Relaxed crystal structures

Na3ReO5 (P3121), relaxed in HSE06:
{"group": "P3_121", "cell": {"a": 5.524, "c": 13.708}, "sites": [["Na", "3a", 0.2831, 0, "1/3"], ["Na", "6c", 0.0671, 0.3755, 0.9176], ["Re", "3b", 0.3696, 0, "5/6"], ["O", "3b", 0.6883, 0, "5/6"], ["O", "6c", 0.1574, 0.8382, 0.9394], ["O", "6c", 0.1606, 0.6657, 0.7718]]}

NaSrRe3O12 (P63/m), relaxed in HSE06:
{"group": "P6_3/m", "cell": {"a": 10.279, "c": 6.61}, "sites": [["Na", "2b", 0, 0, 0], ["Sr", "2c", "1/3", "2/3", 0.25], ["Re", "6h", 0.3845, 0.2866, 0.25], ["O", "6h", 0.1928, 0.1626, 0.25], ["O", "6h", 0.4225, 0.4686, 0.25], ["O", "12i", 0.4626, 0.2567, 0.0387]]}

NaCaRe3O12 (P63/m), relaxed in HSE06:
{"group": "P6_3/m", "cell": {"a": 10.127, "c": 6.394}, "sites": [["Na", "2b", 0, 0, 0], ["Ca", "2c", "1/3", "2/3", 0.25], ["Re", "6h", 0.39, 0.2918, 0.25], ["O", "6h", 0.1957, 0.1648, 0.25], ["O", "6h", 0.4266, 0.4757, 0.25], ["O", "12i", 0.4697, 0.2618, 0.0315]]}

NaReO4 (I41/amd), relaxed in HSE06:
{"group": "I4_1/amd", "origin": 2, "cell": {"a": 7.411, "c": 6.998}, "sites": [["Na", "4a", 0, 0.75, 0.125], ["Re", "4b", 0, 0.25, 0.375], ["O", "16h", 0, 0.4381, 0.2314]]}

NaReO4 (Cmcm), relaxed in HSE06:
{"group": "Cmcm", "cell": {"a": 6.079, "b": 9.425, "c": 7.267}, "sites": [["Na", "4a", 0, 0, 0], ["Re", "4c", 0, 0.3511, 0.25], ["O", "8f", 0, 0.2461, 0.0584], ["O", "8g", 0.2322, 0.4569, 0.25]]}

Na3LiRe4O16 (P2/m), relaxed in HSE06:
{"group": "P2/m", "cell": {"a": 9.254, "b": 6.012, "c": 7.129, "beta": 90.92}, "sites": [["Li", "1a", 0, 0, 0], ["Na", "1c", 0, 0, 0.5], ["Na", "1e", 0.5, 0.5, 0], ["Na", "1h", 0.5, 0.5, 0.5], ["Re", "2m", 0.3406, 0, 0.2517], ["Re", "2n", 0.8582, 0.5, 0.2363], ["O", "2m", 0.2204, 0, 0.0665], ["O", "2m", 0.2481, 0, 0.4569], ["O", "2n", 0.7479, 0.5, 0.0424], ["O", "2n", 0.754, 0.5, 0.4324], ["O", "4o", 0.4492, 0.2333, 0.2445], ["O", "4o", 0.9651, 0.264, 0.2347]]}

YRe3O12 (P63/m), relaxed in HSE06:
{"group": "P6_3/m", "cell": {"a": 10.172, "c": 6.163}, "sites": [["Y", "2c", "1/3", "2/3", 0.25], ["Re", "6h", 0.3986, 0.2998, 0.25], ["O", "6h", 0.2111, 0.1762, 0.25], ["O", "6h", 0.4292, 0.4821, 0.25], ["O", "12i", 0.4793, 0.2698, 0.0211]]}

NaReO4 (Pnma), relaxed in HSE06:
{"group": "Pnma", "cell": {"a": 10.247, "b": 7.497, "c": 5.532}, "sites": [["Na", "4a", 0, 0, 0], ["Re", "4c", 0.182, 0.25, 0.4862], ["O", "4c", 0.1279, 0.25, 0.7813], ["O", "4c", 0.3504, 0.25, 0.4709], ["O", "8d", 0.1242, 0.0642, 0.342]]}

Na3LiRe4O16 (P-1), relaxed in HSE06:
{"group": "P-1", "cell": {"a": 10.072, "b": 7.374, "c": 5.483, "alpha": 92.31, "beta": 91.26, "gamma": 90.01}, "sites": [["Li", "1a", 0, 0, 0], ["Na", "1c", 0, 0.5, 0], ["Na", "1f", 0.5, 0, 0.5], ["Na", "1h", 0.5, 0.5, 0.5], ["Re", "2i", 0.1763, 0.2564, 0.4683], ["Re", "2i", 0.6894, 0.2387, 0.0196], ["O", "2i", 0.1253, 0.2503, 0.7649], ["O", "2i", 0.347, 0.2418, 0.4519], ["O", "2i", 0.1053, 0.0802, 0.2979], ["O", "2i", 0.1272, 0.4567, 0.3479], ["O", "2i", 0.6316, 0.2385, 0.7212], ["O", "2i", 0.8609, 0.2322, 0.0366], ["O", "2i", 0.6277, 0.0538, 0.1571], ["O", "2i", 0.6352, 0.4316, 0.171]]}

Na3LiRe4O16 (P1), relaxed in HSE06:
{"group": "P1", "cell": {"a": 10.085, "b": 7.918, "c": 5.644, "alpha": 94.45, "beta": 91.98, "gamma": 94.02}, "sites": [["Li", "1a", 0.028, 0.055, 0.948], ["Na", "1a", 0.0133, 0.4942, 0.1049], ["Na", "1a", 0.5298, -0.0498, 0.5107], ["Na", "1a", 0.5105, 0.4769, 0.4524], ["Re", "1a", 0.2079, 0.1916, 0.448], ["Re", "1a", 0.8377, 0.7019, 0.6306], ["Re", "1a", 0.7226, 0.1877, 0.0564], ["Re", "1a", 0.349, 0.6929, 0.9614], ["O", "1a", 0.1456, 0.1611, 0.7228], ["O", "1a", 0.9093, 0.6735, 0.3617], ["O", "1a", 0.3782, 0.1824, 0.4533], ["O", "1a", 0.6684, 0.7136, 0.5878], ["O", "1a", 0.1369, 0.0387, 0.2412], ["O", "1a", 0.9068, 0.8855, 0.7827], ["O", "1a", 0.1704, 0.3864, 0.3636], ["O", "1a", 0.8654, 0.5316, 0.7898], ["O", "1a", 0.662, 0.1576, 0.768], ["O", "1a", 0.4151, 0.707, 0.2498], ["O", "1a", 0.8953, 0.2165, 0.0676], ["O", "1a", 0.1788, 0.6675, 0.9613], ["O", "1a", 0.6738, 0.0137, 0.2017], ["O", "1a", 0.3959, 0.8725, 0.826], ["O", "1a", 0.6581, 0.3623, 0.195], ["O", "1a", 0.4063, 0.5195, 0.8062]]}

Na3LiRe4O16 (P-43m), relaxed in HSE06:
{"group": "P-43m", "cell": {"a": 9.003}, "sites": [["Na", "3c", 0, 0.5, 0.5], ["Li", "1a", 0, 0, 0], ["Re", "4e", 0.2352, 0.2352, 0.2352], ["O", "4e", 0.1251, 0.1251, 0.1251], ["O", "12i", 0.3457, 0.3457, 0.1262]]}
